Relaxed structures from a DFT study of In on Mo's site in free-standing monolayer 2H-MoS2

They can include metastable forms and reference structures, such as a clean host or a free molecule. Learned potentials proposed many of the starting structures, and made any amorphous part.

A slab (InMo35S72, charge -2, net moment 1 μB), relaxed in r2SCAN+rVV10:
108
Lattice="19.0338 0 0 -9.5169 16.4837 0 0 0 19" pbc="T T F"
S 6.356 1.83 7.948
S 9.524 1.829 7.946
S 12.695 1.828 7.947
S 0.012 2.016 7.914
S 4.764 4.589 7.948
S 7.936 4.578 7.947
S 11.11 4.576 7.948
S 14.282 4.576 7.946
S -1.592 4.655 7.933
S 1.608 4.65 7.933
S -3.171 7.346 7.942
S 3.175 7.349 7.939
S 6.346 7.326 7.946
S 9.521 7.323 7.947
S 12.695 7.322 7.946
S 0.003 7.359 7.941
S -4.743 10.065 7.941
S -1.581 10.079 7.94
S 1.579 10.078 7.94
S 4.74 10.061 7.939
S 7.925 10.064 7.947
S 11.11 10.065 7.948
S -6.303 12.782 7.937
S -3.152 12.81 7.943
S -0.001 12.814 7.94
S 3.146 12.802 7.94
S 6.294 12.767 7.933
S -7.79 15.488 7.898
S 4.689 15.536 7.933
S 7.776 15.466 7.913
S -4.703 15.552 7.936
S -1.57 15.559 7.941
S 1.57 15.557 7.942
S 3.184 1.836 7.962
S 15.891 1.815 7.973
S 9.519 12.81 7.962
Mo 7.941 2.745 9.501
Mo 11.109 2.743 9.501
Mo 14.282 2.744 9.501
Mo 4.772 2.755 9.501
Mo -1.585 2.868 9.501
Mo 1.64 2.858 9.501
Mo -3.175 5.528 9.501
Mo 0.006 5.546 9.501
Mo 3.18 5.538 9.501
Mo 6.351 5.498 9.501
Mo 9.523 5.492 9.501
Mo 12.697 5.492 9.501
Mo -4.752 8.244 9.501
Mo 4.754 8.245 9.501
Mo 7.932 8.236 9.501
Mo 11.11 8.234 9.501
Mo -1.583 8.26 9.501
Mo 1.588 8.261 9.501
Mo -6.316 10.969 9.501
Mo -3.159 10.983 9.501
Mo -0.001 10.99 9.501
Mo 3.157 10.979 9.501
Mo 6.312 10.961 9.501
Mo 9.517 10.974 9.501
Mo 7.862 13.636 9.501
Mo -7.872 13.652 9.501
Mo -4.726 13.719 9.501
Mo -1.573 13.729 9.501
Mo 1.573 13.725 9.501
Mo 4.717 13.706 9.501
Mo 6.24 16.423 9.501
In -9.498 16.473 9.499
Mo -6.24 16.476 9.501
Mo -3.14 16.469 9.501
Mo 0.002 16.478 9.501
Mo 3.142 16.47 9.501
S 3.184 1.836 11.04
S 15.891 1.815 11.03
S 9.519 12.81 11.04
S 6.356 1.83 11.054
S 9.524 1.829 11.056
S 12.695 1.828 11.056
S 0.012 2.015 11.088
S 4.765 4.589 11.055
S 7.936 4.578 11.055
S 11.109 4.576 11.055
S 14.282 4.576 11.056
S -1.592 4.655 11.069
S 1.608 4.65 11.069
S -3.171 7.346 11.061
S 3.175 7.349 11.063
S 6.346 7.326 11.056
S 9.521 7.323 11.055
S 12.695 7.322 11.056
S 0.003 7.359 11.062
S -4.743 10.065 11.061
S -1.581 10.079 11.062
S 1.579 10.078 11.062
S 4.74 10.061 11.063
S 7.925 10.064 11.055
S 11.11 10.065 11.054
S -6.304 12.782 11.065
S -3.152 12.81 11.059
S -0.001 12.814 11.062
S 3.146 12.802 11.062
S 6.294 12.767 11.069
S -7.792 15.489 11.102
S 4.69 15.536 11.069
S 7.778 15.467 11.087
S -4.703 15.552 11.066
S -1.571 15.559 11.061
S 1.57 15.557 11.061

A slab (InMo35S72, charge -2, net moment 1 μB), relaxed in HSE06:
108
Lattice="18.902 0 0 -9.451 16.3696 0 0 0 19" pbc="T T F"
S 0.009 2.012 7.92
S -1.582 4.629 7.938
S 1.597 4.619 7.94
S -3.151 7.297 7.949
S 0.002 7.31 7.947
S 3.151 7.3 7.946
S -4.712 9.997 7.948
S -1.573 10.011 7.947
S 1.565 10.009 7.947
S 4.705 9.991 7.946
S -6.265 12.695 7.944
S -0.005 12.727 7.947
S 3.122 12.713 7.948
S 6.249 12.677 7.941
S -7.74 15.382 7.903
S -4.676 15.447 7.944
S 4.65 15.425 7.939
S 7.713 15.356 7.921
S -1.563 15.452 7.948
S 1.556 15.45 7.949
S 3.167 1.827 7.969
S 6.314 1.818 7.955
S 9.457 1.817 7.953
S 12.606 1.815 7.954
S 15.783 1.801 7.984
S 7.881 4.547 7.954
S 11.031 4.544 7.955
S 14.182 4.545 7.954
S 4.731 4.561 7.954
S 6.301 7.275 7.953
S 9.454 7.271 7.954
S 12.606 7.271 7.953
S 7.867 9.992 7.955
S 11.033 9.993 7.956
S -3.135 12.723 7.951
S 9.452 12.714 7.97
Mo 3.253 0.001 9.5
Mo 4.742 2.739 9.5
Mo 7.887 2.728 9.5
Mo 11.031 2.724 9.5
Mo 14.181 2.726 9.501
Mo 1.637 2.839 9.5
Mo -1.572 2.861 9.5
Mo -3.156 5.492 9.5
Mo 0.004 5.51 9.5
Mo 3.158 5.502 9.499
Mo 6.307 5.461 9.5
Mo 9.456 5.454 9.5
Mo 12.607 5.454 9.5
Mo -4.722 8.189 9.5
Mo -1.574 8.204 9.5
Mo 1.575 8.205 9.5
Mo 4.719 8.188 9.5
Mo 7.875 8.177 9.5
Mo 11.032 8.175 9.5
Mo -6.274 10.894 9.501
Mo -3.14 10.908 9.5
Mo -0.004 10.915 9.5
Mo 3.133 10.903 9.5
Mo 6.264 10.884 9.501
Mo 9.45 10.893 9.501
Mo 7.81 13.532 9.501
Mo -7.825 13.552 9.501
Mo -4.699 13.626 9.5
Mo -1.566 13.635 9.5
Mo 1.559 13.631 9.501
Mo 4.681 13.611 9.501
Mo 6.187 16.3 9.501
In -9.431 16.358 9.5
Mo -3.12 16.356 9.5
Mo -0.002 16.364 9.5
Mo 3.117 16.357 9.501
S 3.167 1.827 11.03
S 6.314 1.818 11.045
S 9.456 1.817 11.047
S 12.606 1.816 11.047
S 15.783 1.801 11.017
S 7.88 4.547 11.046
S 11.031 4.544 11.046
S 14.182 4.545 11.047
S 4.731 4.561 11.045
S 6.301 7.275 11.047
S 9.454 7.271 11.046
S 12.606 7.271 11.047
S 7.867 9.991 11.046
S 11.033 9.992 11.045
S -3.135 12.723 11.05
S 9.452 12.713 11.032
S 0.009 2.012 11.08
S -1.582 4.63 11.062
S 1.597 4.619 11.059
S -3.151 7.297 11.051
S 0.002 7.309 11.052
S 3.151 7.3 11.054
S -4.712 9.997 11.052
S -1.573 10.01 11.053
S 1.565 10.009 11.053
S 4.704 9.991 11.054
S -6.265 12.695 11.057
S -0.005 12.726 11.053
S 3.121 12.713 11.053
S 6.249 12.677 11.061
S -7.74 15.382 11.097
S -4.676 15.448 11.056
S 4.65 15.425 11.063
S 7.713 15.356 11.081
S -1.563 15.452 11.052
S 1.555 15.45 11.052

A slab (InMo35S72, charge +2, net moment 1 μB), relaxed in rev-vdW-DF2:
108
Lattice="19.0201 0 0 -9.5101 16.4719 0 0 0 19" pbc="T T F"
S 3.184 1.837 7.939
S 6.356 1.84 7.929
S 9.511 1.837 7.929
S 12.673 1.842 7.931
S 15.857 1.818 7.948
S -0.004 2.028 7.891
S -1.606 4.65 7.923
S 1.609 4.639 7.927
S 4.771 4.584 7.928
S 7.932 4.579 7.93
S 11.092 4.578 7.932
S 14.253 4.579 7.928
S -3.178 7.335 7.93
S 0 7.346 7.927
S 3.178 7.335 7.927
S 6.347 7.318 7.927
S 9.511 7.316 7.931
S 12.675 7.318 7.928
S 4.744 10.049 7.928
S -4.746 10.052 7.93
S -1.582 10.068 7.928
S 1.581 10.066 7.928
S 7.931 10.054 7.929
S 11.092 10.054 7.928
S 6.279 12.75 7.922
S -6.285 12.756 7.923
S -3.148 12.799 7.928
S -0.003 12.808 7.929
S 3.142 12.796 7.927
S 9.503 12.825 7.948
S 7.72 15.438 7.879
S -7.756 15.453 7.891
S -4.688 15.546 7.928
S 4.671 15.535 7.923
S -1.569 15.557 7.929
S 1.565 15.556 7.93
Mo 6.372 0.007 9.503
Mo 9.509 0.008 9.503
Mo 12.647 0.007 9.503
Mo 11.09 2.748 9.503
Mo 1.622 2.835 9.501
Mo 4.774 2.757 9.502
Mo 7.934 2.751 9.503
Mo 14.259 2.752 9.503
Mo -1.595 2.856 9.502
Mo 0 5.529 9.502
Mo 3.193 5.515 9.502
Mo 6.349 5.495 9.502
Mo 9.511 5.492 9.502
Mo 12.676 5.494 9.503
Mo 15.828 5.511 9.502
Mo -1.587 8.246 9.502
Mo 1.587 8.244 9.502
Mo 4.762 8.231 9.501
Mo 7.925 8.23 9.501
Mo 11.096 8.23 9.502
Mo 14.258 8.232 9.502
Mo 6.329 10.949 9.501
Mo -3.163 10.974 9.502
Mo -0.001 10.981 9.502
Mo 3.161 10.972 9.502
Mo 9.513 10.972 9.502
Mo 12.687 10.952 9.502
Mo 7.828 13.644 9.502
Mo -7.833 13.662 9.501
Mo -4.722 13.707 9.502
Mo -1.577 13.725 9.503
Mo 1.572 13.723 9.503
Mo 4.715 13.704 9.502
Mo 6.221 16.43 9.501
Mo -6.244 16.459 9.502
In 9.487 16.457 9.495
S 3.182 1.837 11.064
S 6.355 1.84 11.077
S 9.511 1.837 11.078
S 12.673 1.841 11.076
S 15.858 1.817 11.056
S -0.004 2.024 11.108
S -1.606 4.65 11.081
S 1.609 4.638 11.076
S 4.771 4.584 11.076
S 7.932 4.58 11.075
S 11.091 4.578 11.074
S 14.253 4.579 11.077
S -3.178 7.335 11.075
S 0.001 7.346 11.077
S 3.178 7.335 11.075
S 6.346 7.318 11.076
S 9.51 7.317 11.073
S 12.675 7.318 11.077
S 4.745 10.049 11.075
S -4.747 10.052 11.075
S -1.582 10.067 11.076
S 1.581 10.066 11.076
S 7.931 10.054 11.074
S 11.092 10.054 11.076
S 6.279 12.749 11.081
S -6.286 12.756 11.081
S -3.148 12.799 11.077
S -0.002 12.808 11.076
S 3.143 12.795 11.077
S 9.503 12.825 11.056
S 7.723 15.439 11.121
S -7.759 15.455 11.108
S -4.689 15.546 11.077
S 4.672 15.535 11.082
S -1.569 15.557 11.077
S 1.566 15.556 11.077

A slab (InMo80S162, charge +2, net moment 1 μB), relaxed in r2SCAN+rVV10:
243
Lattice="28.5506 0 0 -14.2753 24.7256 0 0 0 19" pbc="T T F"
S 6.371 1.844 7.944
S 9.534 1.838 7.945
S 12.696 1.836 7.945
S 15.857 1.836 7.945
S 19.019 1.837 7.944
S 22.189 1.844 7.945
S -0.001 2.023 7.908
S 4.782 4.596 7.944
S 7.948 4.589 7.945
S 11.112 4.584 7.945
S 14.276 4.583 7.945
S 17.441 4.584 7.945
S 20.607 4.586 7.946
S 23.775 4.586 7.943
S -1.606 4.661 7.938
S 1.615 4.655 7.94
S 6.358 7.337 7.945
S 9.526 7.331 7.945
S 12.693 7.329 7.945
S 15.86 7.328 7.945
S 19.026 7.33 7.945
S 22.195 7.334 7.944
S -3.187 7.353 7.946
S 0.002 7.365 7.943
S 3.19 7.358 7.943
S -4.766 10.084 7.945
S -1.589 10.089 7.944
S 1.59 10.09 7.945
S 4.766 10.086 7.944
S 7.938 10.077 7.945
S 11.107 10.072 7.945
S 14.276 10.071 7.945
S 17.445 10.072 7.945
S 20.614 10.074 7.945
S -6.346 12.82 7.945
S -3.174 12.824 7.946
S -0.001 12.826 7.946
S 3.173 12.825 7.945
S 6.345 12.819 7.945
S 9.518 12.815 7.945
S 12.69 12.813 7.945
S 15.861 12.812 7.945
S 19.032 12.815 7.946
S -7.926 15.556 7.945
S -4.756 15.564 7.946
S -1.586 15.568 7.946
S 1.584 15.567 7.946
S 4.753 15.563 7.945
S 7.923 15.553 7.944
S 11.101 15.552 7.944
S 14.275 15.553 7.947
S 17.449 15.555 7.944
S -9.501 18.289 7.946
S -6.333 18.305 7.944
S -3.168 18.312 7.946
S -0.002 18.313 7.946
S 3.165 18.311 7.945
S 6.328 18.3 7.944
S 9.495 18.282 7.944
S 12.692 18.294 7.945
S 15.859 18.297 7.943
S -11.041 21.004 7.938
S -7.896 21.045 7.943
S 7.888 21.038 7.943
S 11.03 20.991 7.936
S -4.742 21.058 7.945
S -1.582 21.061 7.945
S 1.579 21.06 7.945
S 4.737 21.056 7.944
S -12.523 23.713 7.908
S 12.488 23.693 7.905
S -9.437 23.797 7.941
S -6.309 23.809 7.943
S -3.158 23.811 7.944
S -0.001 23.811 7.945
S 3.156 23.811 7.944
S 6.305 23.807 7.944
S 9.419 23.782 7.936
S 3.192 1.842 7.956
S 25.385 1.82 7.963
S 14.268 21.074 7.964
Mo 6.391 0.005 9.502
Mo 9.54 0.004 9.502
Mo 12.695 0.004 9.503
Mo 15.854 0.004 9.502
Mo 19.01 0.005 9.502
Mo 22.16 0.003 9.502
Mo 4.785 2.762 9.502
Mo 7.951 2.756 9.502
Mo 11.114 2.753 9.502
Mo 14.277 2.753 9.503
Mo 17.439 2.753 9.502
Mo 20.604 2.752 9.502
Mo 23.781 2.755 9.501
Mo -1.595 2.869 9.501
Mo 1.627 2.851 9.501
Mo 0.003 5.543 9.501
Mo 3.2 5.533 9.502
Mo 6.363 5.507 9.502
Mo 9.529 5.502 9.502
Mo 12.694 5.499 9.503
Mo 15.859 5.498 9.503
Mo 19.024 5.501 9.502
Mo 22.196 5.503 9.502
Mo 25.354 5.522 9.502
Mo 7.941 8.248 9.503
Mo 11.109 8.244 9.503
Mo 14.277 8.243 9.503
Mo 17.444 8.244 9.503
Mo 20.612 8.244 9.502
Mo -1.591 8.264 9.502
Mo 1.595 8.264 9.502
Mo 4.774 8.26 9.502
Mo 23.778 8.256 9.502
Mo -3.177 10.996 9.503
Mo 0 10.998 9.503
Mo 3.178 10.998 9.503
Mo 6.351 10.992 9.503
Mo 9.523 10.987 9.503
Mo 12.691 10.985 9.503
Mo 15.861 10.985 9.503
Mo 19.03 10.987 9.503
Mo 22.2 10.992 9.503
Mo -4.76 13.735 9.503
Mo -1.588 13.739 9.503
Mo 1.586 13.738 9.503
Mo 4.759 13.735 9.503
Mo 7.93 13.728 9.503
Mo 11.104 13.727 9.503
Mo 14.276 13.725 9.503
Mo 17.446 13.728 9.503
Mo 20.62 13.73 9.503
Mo -6.341 16.476 9.503
Mo -3.171 16.481 9.503
Mo -0.001 16.483 9.503
Mo 3.169 16.481 9.503
Mo 6.338 16.473 9.503
Mo 9.509 16.46 9.502
Mo 12.685 16.468 9.502
Mo 15.864 16.47 9.502
Mo 19.039 16.464 9.502
Mo -7.914 19.216 9.502
Mo -4.75 19.227 9.503
Mo -1.585 19.23 9.503
Mo 1.582 19.229 9.503
Mo 4.747 19.225 9.502
Mo 7.91 19.21 9.502
Mo 11.083 19.189 9.502
Mo 14.277 19.217 9.502
Mo 17.46 19.197 9.502
Mo -12.588 21.91 9.501
Mo 9.466 21.949 9.501
Mo 12.577 21.888 9.501
Mo -9.474 21.956 9.502
Mo -6.321 21.974 9.502
Mo -3.162 21.979 9.503
Mo -0.001 21.98 9.503
Mo 3.16 21.978 9.502
Mo 6.316 21.971 9.502
Mo -10.992 24.709 9.501
Mo 10.969 24.674 9.501
In 14.261 24.717 9.497
S 3.191 1.842 11.046
S 25.386 1.819 11.039
S 14.268 21.075 11.039
S 6.371 1.843 11.06
S 9.533 1.838 11.06
S 12.696 1.836 11.06
S 15.857 1.836 11.06
S 19.019 1.837 11.061
S 22.19 1.844 11.059
S -0.001 2.021 11.092
S 4.782 4.595 11.06
S 7.948 4.589 11.059
S 11.112 4.584 11.06
S 14.276 4.583 11.06
S 17.441 4.584 11.06
S 20.607 4.586 11.058
S 23.775 4.585 11.061
S -1.606 4.661 11.065
S 1.615 4.654 11.062
S 6.358 7.337 11.06
S 9.526 7.331 11.06
S 12.693 7.328 11.061
S 15.86 7.328 11.06
S 19.027 7.33 11.06
S 22.196 7.334 11.06
S -3.187 7.352 11.058
S 0.002 7.365 11.061
S 3.19 7.357 11.061
S -4.766 10.083 11.06
S -1.589 10.088 11.06
S 1.59 10.089 11.06
S 4.766 10.086 11.061
S 7.938 10.077 11.06
S 11.107 10.072 11.061
S 14.276 10.071 11.06
S 17.445 10.072 11.061
S 20.614 10.074 11.06
S -6.346 12.82 11.061
S -3.174 12.824 11.06
S -0.001 12.826 11.06
S 3.173 12.825 11.06
S 6.345 12.819 11.061
S 9.518 12.815 11.06
S 12.69 12.813 11.06
S 15.861 12.813 11.06
S 19.032 12.815 11.06
S -7.926 15.556 11.061
S -4.757 15.565 11.06
S -1.586 15.568 11.06
S 1.584 15.567 11.06
S 4.753 15.563 11.06
S 7.923 15.554 11.061
S 11.101 15.552 11.061
S 14.275 15.553 11.058
S 17.449 15.555 11.06
S -9.501 18.29 11.059
S -6.333 18.305 11.061
S -3.168 18.312 11.06
S -0.002 18.314 11.06
S 3.165 18.311 11.06
S 6.329 18.301 11.061
S 9.496 18.283 11.06
S 12.692 18.295 11.059
S 15.859 18.297 11.061
S -11.042 21.005 11.065
S -7.896 21.045 11.061
S 7.889 21.038 11.061
S 11.031 20.992 11.067
S -4.742 21.058 11.06
S -1.582 21.061 11.06
S 1.579 21.06 11.06
S 4.738 21.056 11.061
S -12.525 23.714 11.092
S 12.489 23.694 11.095
S -9.438 23.797 11.062
S -6.309 23.809 11.061
S -3.158 23.811 11.061
S -0.001 23.811 11.061
S 3.156 23.811 11.061
S 6.306 23.808 11.06
S 9.42 23.783 11.067

A slab (InMo35S72, charge +1, net moment 2 μB), relaxed in rev-vdW-DF2:
108
Lattice="19.0201 0 0 -9.5101 16.4719 0 0 0 19" pbc="T T F"
S 3.168 1.83 7.947
S 6.351 1.839 7.934
S 9.511 1.835 7.937
S 12.669 1.838 7.936
S 15.851 1.83 7.95
S -0.001 2.036 7.888
S -1.606 4.647 7.929
S 1.606 4.649 7.928
S 4.768 4.581 7.934
S 7.93 4.578 7.938
S 11.091 4.578 7.939
S 14.253 4.581 7.936
S -3.176 7.337 7.936
S 0 7.35 7.935
S 3.177 7.338 7.936
S 6.344 7.319 7.936
S 9.51 7.315 7.938
S 12.676 7.318 7.936
S -4.744 10.052 7.935
S -1.581 10.068 7.938
S 1.581 10.068 7.938
S 4.744 10.052 7.936
S 7.927 10.053 7.934
S 11.093 10.052 7.934
S -6.288 12.756 7.927
S -3.145 12.797 7.934
S 0 12.807 7.938
S 3.144 12.797 7.935
S 6.287 12.756 7.929
S 9.509 12.814 7.947
S -7.746 15.454 7.885
S -4.681 15.54 7.926
S 4.681 15.539 7.929
S 7.745 15.454 7.888
S -1.566 15.554 7.935
S 1.568 15.554 7.937
In 0.002 -0.001 9.502
Mo 6.372 0.004 9.505
Mo 9.51 0.005 9.509
Mo 12.648 0.004 9.508
Mo 7.931 2.748 9.508
Mo 11.09 2.748 9.509
Mo -1.607 2.849 9.503
Mo 1.607 2.85 9.501
Mo 4.767 2.752 9.504
Mo 14.253 2.752 9.506
Mo 0 5.532 9.506
Mo 3.189 5.516 9.506
Mo 6.346 5.494 9.508
Mo 9.511 5.49 9.509
Mo 12.675 5.494 9.509
Mo 15.831 5.516 9.507
Mo -1.587 8.247 9.51
Mo 1.587 8.247 9.51
Mo 4.76 8.233 9.509
Mo 7.925 8.23 9.508
Mo 11.095 8.23 9.508
Mo 14.261 8.234 9.509
Mo -3.162 10.974 9.509
Mo 0 10.981 9.511
Mo 3.162 10.974 9.51
Mo 6.328 10.952 9.507
Mo 9.51 10.968 9.504
Mo 12.692 10.952 9.505
Mo -7.846 13.657 9.5
Mo -4.719 13.706 9.504
Mo -1.575 13.723 9.509
Mo 1.575 13.723 9.51
Mo 4.719 13.706 9.506
Mo 7.845 13.656 9.502
Mo -6.239 16.438 9.5
Mo 6.239 16.439 9.502
S 3.165 1.827 11.056
S 6.348 1.838 11.077
S 9.51 1.835 11.08
S 12.672 1.838 11.08
S 15.854 1.828 11.058
S 0.001 2.035 11.115
S -1.605 4.644 11.081
S 1.606 4.644 11.081
S 4.766 4.578 11.077
S 7.929 4.577 11.078
S 11.092 4.578 11.079
S 14.255 4.579 11.079
S -3.177 7.335 11.081
S 0 7.346 11.082
S 3.177 7.335 11.081
S 6.345 7.318 11.08
S 9.51 7.317 11.078
S 12.676 7.319 11.08
S -4.747 10.054 11.08
S -1.583 10.068 11.083
S 1.582 10.068 11.083
S 4.747 10.053 11.081
S 7.929 10.056 11.078
S 11.092 10.056 11.077
S -6.292 12.76 11.078
S -3.149 12.799 11.081
S -0.001 12.808 11.083
S 3.148 12.799 11.083
S 6.291 12.759 11.081
S 9.51 12.818 11.055
S -7.746 15.454 11.114
S -4.686 15.54 11.079
S 4.686 15.54 11.081
S 7.748 15.454 11.114
S -1.57 15.556 11.08
S 1.569 15.555 11.082

A slab (InMo80S162, charge +1, net moment 2 μB), relaxed in r2SCAN+rVV10:
243
Lattice="28.5506 0 0 -14.2753 24.7256 0 0 0 19" pbc="T T F"
S 6.362 1.841 7.943
S 9.53 1.836 7.943
S 12.694 1.835 7.943
S 15.858 1.835 7.943
S 19.022 1.836 7.943
S 22.191 1.841 7.942
S 0.004 2.035 7.906
S 4.776 4.591 7.942
S 7.943 4.586 7.944
S 11.11 4.583 7.943
S 14.276 4.582 7.943
S 17.442 4.583 7.943
S 20.609 4.585 7.945
S 23.776 4.587 7.942
S -1.608 4.662 7.938
S 1.611 4.665 7.937
S 6.357 7.336 7.942
S 9.524 7.33 7.943
S 12.692 7.327 7.943
S 15.86 7.327 7.943
S 19.027 7.329 7.943
S 22.196 7.335 7.943
S -3.187 7.357 7.943
S 0 7.37 7.941
S 3.188 7.36 7.942
S -4.765 10.086 7.942
S -1.589 10.093 7.942
S 1.588 10.094 7.941
S 4.765 10.087 7.942
S 7.936 10.076 7.943
S 11.106 10.072 7.943
S 14.276 10.07 7.943
S 17.445 10.072 7.943
S 20.615 10.075 7.943
S -6.345 12.821 7.942
S -3.173 12.827 7.943
S 0 12.829 7.943
S 3.173 12.827 7.943
S 6.344 12.821 7.942
S 9.517 12.815 7.943
S 12.69 12.813 7.943
S 15.861 12.813 7.943
S 19.033 12.815 7.943
S -7.923 15.556 7.942
S -4.754 15.565 7.943
S -1.585 15.569 7.943
S 1.584 15.569 7.943
S 4.753 15.564 7.943
S 7.922 15.555 7.942
S 11.099 15.554 7.944
S 14.275 15.554 7.944
S 17.45 15.554 7.943
S -9.498 18.287 7.942
S -6.33 18.303 7.942
S -3.166 18.311 7.943
S 0 18.314 7.943
S 3.165 18.311 7.943
S 6.33 18.302 7.943
S 9.495 18.285 7.942
S 12.687 18.294 7.942
S 15.861 18.295 7.943
S -11.045 21.003 7.938
S -7.895 21.042 7.942
S 7.892 21.04 7.941
S 11.041 20.998 7.937
S -4.741 21.056 7.942
S -1.581 21.06 7.943
S 1.581 21.06 7.943
S 4.74 21.056 7.942
S -12.519 23.712 7.904
S 12.514 23.705 7.906
S -9.436 23.789 7.938
S -6.311 23.807 7.942
S -3.158 23.81 7.942
S 0 23.81 7.942
S 3.158 23.809 7.942
S 6.31 23.807 7.943
S 9.433 23.787 7.938
S 3.174 1.832 7.961
S 25.384 1.829 7.962
S 14.276 21.061 7.961
In -0.001 0.001 9.501
Mo 6.388 0.002 9.5
Mo 9.538 0.003 9.5
Mo 12.696 0.002 9.5
Mo 15.855 0.002 9.5
Mo 19.012 0.003 9.5
Mo 22.163 0.002 9.5
Mo 4.776 2.759 9.5
Mo 7.946 2.753 9.5
Mo 11.111 2.752 9.5
Mo 14.276 2.751 9.5
Mo 17.441 2.752 9.5
Mo 20.607 2.752 9.5
Mo 23.778 2.755 9.5
Mo -1.604 2.866 9.5
Mo 1.612 2.868 9.5
Mo -3.196 5.531 9.5
Mo 0.001 5.55 9.5
Mo 3.197 5.535 9.5
Mo 6.357 5.506 9.5
Mo 9.526 5.5 9.5
Mo 12.693 5.498 9.5
Mo 15.859 5.497 9.5
Mo 19.025 5.499 9.5
Mo 22.196 5.504 9.5
Mo 7.939 8.246 9.5
Mo 11.108 8.243 9.5
Mo 14.276 8.242 9.5
Mo 17.444 8.243 9.5
Mo 20.613 8.245 9.5
Mo -1.592 8.269 9.5
Mo 1.593 8.269 9.5
Mo 4.773 8.261 9.5
Mo 23.779 8.259 9.5
Mo -6.349 10.993 9.5
Mo -3.177 10.999 9.5
Mo 0 11.002 9.5
Mo 3.177 11 9.5
Mo 6.35 10.994 9.5
Mo 9.521 10.987 9.5
Mo 12.691 10.985 9.5
Mo 15.861 10.985 9.5
Mo 19.03 10.987 9.5
Mo -7.929 13.73 9.5
Mo -4.759 13.736 9.5
Mo -1.586 13.741 9.5
Mo 1.586 13.741 9.5
Mo 4.758 13.737 9.5
Mo 7.929 13.73 9.5
Mo 11.103 13.727 9.5
Mo 14.275 13.725 9.5
Mo 17.447 13.727 9.5
Mo -6.338 16.475 9.5
Mo -3.169 16.482 9.5
Mo 0 16.484 9.5
Mo 3.169 16.482 9.5
Mo 6.337 16.474 9.5
Mo 9.506 16.462 9.5
Mo 12.686 16.468 9.5
Mo 15.864 16.468 9.5
Mo 19.042 16.464 9.5
Mo -11.083 19.193 9.5
Mo -7.912 19.213 9.5
Mo -4.748 19.225 9.5
Mo -1.583 19.229 9.5
Mo 1.582 19.229 9.5
Mo 4.747 19.224 9.5
Mo 7.91 19.211 9.5
Mo 11.081 19.189 9.5
Mo 14.274 19.211 9.5
Mo -12.602 21.9 9.5
Mo 9.469 21.949 9.5
Mo 12.597 21.896 9.5
Mo -9.472 21.953 9.5
Mo -6.319 21.971 9.5
Mo -3.162 21.977 9.5
Mo 0 21.978 9.5
Mo 3.161 21.977 9.5
Mo 6.318 21.97 9.5
Mo -10.991 24.689 9.5
Mo 10.991 24.681 9.499
S 3.175 1.833 11.039
S 25.384 1.828 11.037
S 14.276 21.061 11.039
S 6.362 1.841 11.057
S 9.53 1.836 11.057
S 12.694 1.835 11.057
S 15.858 1.835 11.057
S 19.022 1.836 11.057
S 22.191 1.841 11.058
S 0.004 2.035 11.094
S 4.776 4.591 11.057
S 7.943 4.586 11.056
S 11.11 4.583 11.057
S 14.276 4.582 11.057
S 17.442 4.583 11.057
S 20.609 4.585 11.056
S 23.776 4.587 11.057
S -1.608 4.662 11.062
S 1.611 4.665 11.063
S 6.357 7.336 11.058
S 9.524 7.33 11.057
S 12.692 7.327 11.057
S 15.86 7.327 11.057
S 19.028 7.329 11.057
S 22.196 7.335 11.057
S -3.187 7.357 11.057
S 0 7.37 11.059
S 3.188 7.36 11.058
S -4.765 10.086 11.058
S -1.589 10.093 11.058
S 1.588 10.094 11.059
S 4.765 10.087 11.058
S 7.936 10.076 11.057
S 11.106 10.072 11.057
S 14.276 10.07 11.057
S 17.445 10.071 11.057
S 20.615 10.075 11.057
S -6.345 12.821 11.058
S -3.173 12.827 11.058
S 0 12.829 11.058
S 3.173 12.827 11.058
S 6.344 12.821 11.058
S 9.517 12.815 11.057
S 12.69 12.813 11.057
S 15.861 12.813 11.057
S 19.033 12.815 11.057
S -7.924 15.556 11.058
S -4.754 15.565 11.058
S -1.585 15.569 11.058
S 1.584 15.569 11.058
S 4.753 15.564 11.058
S 7.922 15.555 11.058
S 11.099 15.554 11.056
S 14.275 15.554 11.056
S 17.45 15.554 11.057
S -9.498 18.287 11.058
S -6.33 18.303 11.058
S -3.166 18.311 11.058
S 0 18.314 11.058
S 3.165 18.311 11.058
S 6.33 18.302 11.057
S 9.495 18.285 11.058
S 12.687 18.294 11.058
S 15.861 18.295 11.057
S -11.045 21.003 11.062
S -7.895 21.042 11.058
S 7.893 21.04 11.059
S 11.041 20.998 11.063
S -4.741 21.056 11.058
S -1.581 21.06 11.058
S 1.581 21.06 11.058
S 4.74 21.056 11.058
S -12.519 23.712 11.096
S 12.514 23.705 11.093
S -9.436 23.789 11.062
S -6.311 23.807 11.058
S -3.158 23.81 11.058
S 0 23.81 11.058
S 3.158 23.809 11.058
S 6.31 23.807 11.058
S 9.434 23.787 11.062
